Relaxed crystal structures

Ta2O5 (C2), relaxed in r2SCAN+rVV10:
{"group": "C2", "cell": {"a": 5.917, "b": 5.051, "c": 5.735, "beta": 117.05}, "sites": [["Ta", "4c", 0.1913, 0, 0.7917], ["O", "2a", 0, 0.769, 0], ["O", "4c", 0.0718, 0.3367, 0.8476], ["O", "4c", 0.176, 0.9737, 0.4553]]}

Ta2Mo2O11 (C2/m), relaxed in r2SCAN+rVV10:
{"group": "I2/m", "cell": {"a": 26.564, "b": 3.76, "c": 3.891, "beta": 91.36}, "sites": [["Ta", "4i", 0.0712, 0, 0.0395], ["Mo", "4i", 0.1757, 0.5, 0.941], ["O", "2a", 0, 0, 0], ["O", "4i", 0.0741, 0, 0.5157], ["O", "4i", 0.0907, 0.5, 0.0061], ["O", "4i", 0.156, 0, 0.0092], ["O", "4i", 0.1685, 0.5, 0.4961], ["O", "4i", 0.2383, 0.5, 1.0003]]}

TaReO6 (P4/n), relaxed in r2SCAN+rVV10:
{"group": "P4/n", "origin": 2, "cell": {"a": 5.221, "c": 7.88}, "sites": [["Re", "2c", 0.25, 0.25, 0.2817], ["Ta", "2c", 0.25, 0.25, 0.7876], ["O", "2c", 0.25, 0.25, 0.5018], ["O", "2c", 0.25, 0.25, 0.0145], ["O", "8g", 0.5447, 0.4393, 0.2534]]}

Ta4Mo2Re2O23 (R32), relaxed in r2SCAN+rVV10:
{"group": "R32", "cell": {"a": 5.314, "c": 53.276}, "sites": [["Ta", "6c", 0, 0, 0.6857], ["Re", "6c", 0, 0, 0.0607], ["Ta", "6c", 0, 0, 0.4343], ["Mo", "6c", 0, 0, 0.8045], ["O", "6c", 0, 0, 0.8364], ["O", "9d", 0.5912, 0, 0], ["O", "18f", 0.3235, 0.0941, 0.0425], ["O", "18f", 0.2283, 0.3212, 0.0824], ["O", "18f", 0.5822, 0.5953, 0.1257]]}

Ta4Mo2Re2O23 (R32), relaxed in r2SCAN+rVV10:
{"group": "R32", "cell": {"a": 5.252, "c": 53.747}, "sites": [["Re", "6c", 0, 0, 0.6877], ["Ta", "6c", 0, 0, 0.0629], ["Ta", "6c", 0, 0, 0.4339], ["Mo", "6c", 0, 0, 0.8035], ["O", "6c", 0, 0, 0.835], ["O", "9d", 0.5592, 0, 0], ["O", "18f", 0.3419, 0.1, 0.0392], ["O", "18f", 0.2713, 0.3329, 0.0817], ["O", "18f", 0.5991, 0.6123, 0.1249]]}

Ta4W2Re2O23 (R32), relaxed in r2SCAN+rVV10:
{"group": "R32", "cell": {"a": 5.272, "c": 53.576}, "sites": [["Re", "6c", 0, 0, 0.6877], ["Ta", "6c", 0, 0, 0.063], ["Ta", "6c", 0, 0, 0.434], ["W", "6c", 0, 0, 0.804], ["O", "6c", 0, 0, 0.8361], ["O", "9d", 0.5562, 0, 0], ["O", "18f", 0.3422, 0.1035, 0.0393], ["O", "18f", 0.2681, 0.3327, 0.0819], ["O", "18f", 0.5937, 0.6077, 0.1252]]}

Ta4V2Re4O29 (R32), relaxed in r2SCAN+rVV10:
{"group": "R32", "cell": {"a": 5.161, "c": 66.624}, "sites": [["Ta", "6c", 0, 0, 0.3486], ["Re", "6c", 0, 0, 0.0493], ["Re", "6c", 0, 0, 0.7502], ["Ta", "6c", 0, 0, 0.4509], ["V", "6c", 0, 0, 0.1427], ["O", "6c", 0, 0, 0.1664], ["O", "9d", 0.384, 0, 0], ["O", "18f", 0.674, 0.9218, 0.0346], ["O", "18f", 0.7616, 0.6666, 0.0664], ["O", "18f", 0.419, 0.4118, 0.0982], ["O", "18f", 0.6637, 0.7099, 0.1328]]}

Ta4V2Re4O29 (C2), relaxed in r2SCAN+rVV10:
{"group": "C2", "cell": {"a": 8.981, "b": 5.216, "c": 22.344, "beta": 97.04}, "sites": [["Ta", "4c", 0.3529, 0.0338, 0.046], ["Re", "4c", 0.0419, 0.0197, 0.1474], ["Re", "4c", 0.2598, 0.5178, 0.2523], ["Ta", "4c", 0.4491, 0.025, 0.3537], ["V", "4c", 0.142, 0.0188, 0.4291], ["O", "4c", 0.1676, 0.0205, 0.5003], ["O", "2a", 0, 0.3988, 0], ["O", "4c", 0.1977, 0.8207, 0.0001], ["O", "4c", 0.4932, 0.215, 0.1044], ["O", "4c", 0.4082, 0.7045, 0.1034], ["O", "4c", 0.1953, 0.0746, 0.1039], ["O", "4c", 0.4013, 0.412, 0.1997], ["O", "4c", 0.111, 0.2577, 0.2012], ["O", "4c", 0.191, 0.7563, 0.1985], ["O", "4c", 0.3099, 0.2151, 0.2948], ["O", "4c", 0.1073, 0.5758, 0.2962], ["O", "4c", 0.3943, 0.7049, 0.2961], ["O", "4c", 0.4898, 0.3208, 0.4002], ["O", "4c", 0.6034, 0.8243, 0.4001], ["O", "4c", 0.2986, 0.8961, 0.3981]]}

BiTaMo2O11 (R3), relaxed in r2SCAN+rVV10:
{"group": "R3", "cell": {"a": 5.43, "c": 26.962}, "sites": [["Bi", "3a", 0, 0, 0.3783], ["Ta", "3a", 0, 0, 0.6368], ["Mo", "3a", 0, 0, 0.1173], ["Mo", "3a", 0, 0, 0.8996], ["O", "3a", 0, 0, 0.1799], ["O", "3a", 0, 0, 0.8367], ["O", "9b", 0.6245, 0.0124, 0.0063], ["O", "9b", 0.0695, 0.342, 0.0958], ["O", "9b", 0.3453, 0.0889, 0.9219]]}

CrTa2Re2O15 (C2), relaxed in r2SCAN+rVV10:
{"group": "C2", "cell": {"a": 7.394, "b": 7.629, "c": 20.163, "beta": 97.44}, "sites": [["Re", "4c", 0.7994, 0.018, 0.0985], ["Ta", "4c", 0.2912, 0.0098, 0.0871], ["Ta", "4c", 0.8302, 0.075, 0.2861], ["Re", "4c", 0.3389, 0.0727, 0.2748], ["Cr", "4c", 0.1563, -0.0312, 0.4153], ["O", "4c", 0.7997, 0.0433, 0.0044], ["O", "4c", 0.7722, 0.0286, 0.1857], ["O", "4c", 0.3617, 0.0432, 0.188], ["O", "4c", 0.9543, 0.0578, 0.3751], ["O", "4c", 0.3174, 0.0523, 0.3685], ["O", "4c", 0.1967, 0.0244, 0.4903], ["O", "4c", 0.1493, 0.7642, 0.4092], ["O", "4c", 0.037, 0.074, 0.1117], ["O", "4c", 0.5399, -0.0068, 0.077], ["O", "4c", 0.745, 0.2747, 0.0943], ["O", "4c", 0.8295, 0.7901, 0.0938], ["O", "4c", 0.0951, 0.095, 0.2603], ["O", "4c", 0.5891, 0.0107, 0.2988], ["O", "4c", 0.798, 0.3104, 0.2769], ["O", "4c", 0.8888, 0.7976, 0.28]]}

CrTa2Re2O15 (C2), relaxed in r2SCAN+rVV10:
{"group": "C2", "cell": {"a": 7.698, "b": 7.425, "c": 18.523, "beta": 96.2}, "sites": [["Re", "4c", 0.0587, 0.7699, 0.1005], ["Ta", "4c", 0.0706, 0.2678, 0.0982], ["Re", "4c", 0.0601, 0.76, 0.3], ["Ta", "4c", 0.0543, 0.2726, 0.3014], ["Cr", "4c", 0.2052, -0.0033, 0.4461], ["O", "2a", 0, 0.8094, 0], ["O", "2a", 0, 0.1979, 0], ["O", "4c", 0.0723, 0.7115, 0.1993], ["O", "4c", 0.0614, 0.302, 0.2008], ["O", "4c", 0.0956, 0.8155, 0.3989], ["O", "4c", 0.1172, 0.1812, 0.4016], ["O", "4c", 0.1834, -0.0019, 0.5295], ["O", "4c", 0.4034, -0.0166, 0.4349], ["O", "4c", 0.0115, 0.9999, 0.1198], ["O", "4c", 0.0761, 0.5211, 0.0797], ["O", "4c", 0.8053, 0.72, 0.1005], ["O", "4c", 0.2828, 0.8005, 0.0982], ["O", "4c", 0.0365, 0.9965, 0.2799], ["O", "4c", 0.1209, 0.5195, 0.3202], ["O", "4c", 0.8369, 0.715, 0.2974], ["O", "4c", 0.3178, 0.7951, 0.3018]]}

CrTa2Re2O15 (P-1), relaxed in r2SCAN+rVV10:
{"group": "P-1", "cell": {"a": 5.329, "b": 5.332, "c": 18.619, "alpha": 84.99, "beta": 94.27, "gamma": 92.13}, "sites": [["Re", "2i", 0.8266, 0.7015, 0.1047], ["Ta", "2i", 0.3276, 0.1917, 0.0944], ["Ta", "2i", 0.7815, 0.6703, 0.3068], ["Re", "2i", 0.2942, 0.1824, 0.296], ["Cr", "2i", 0.2068, 0.7973, 0.4458], ["O", "2i", 0.8048, 0.7939, 0.0044], ["O", "2i", 0.7737, 0.6307, 0.1991], ["O", "2i", 0.3531, 0.2302, 0.2019], ["O", "2i", 0.9208, 0.705, 0.4039], ["O", "2i", 0.2828, 0.0784, 0.3973], ["O", "2i", 0.1949, 0.8264, 0.5287], ["O", "2i", 0.4077, 0.6003, 0.4345], ["O", "2i", 1.0054, -0.014, 0.1202], ["O", "2i", 0.5909, 0.4331, 0.0819], ["O", "2i", 0.512, 0.9094, 0.1001], ["O", "2i", 0.0828, 0.509, 0.1012], ["O", "2i", 0.0326, 0.9645, 0.2801], ["O", "2i", 0.5998, 0.3566, 0.3206], ["O", "2i", 0.5193, 0.8806, 0.2988], ["O", "2i", 0.1147, 0.4482, 0.3003]]}
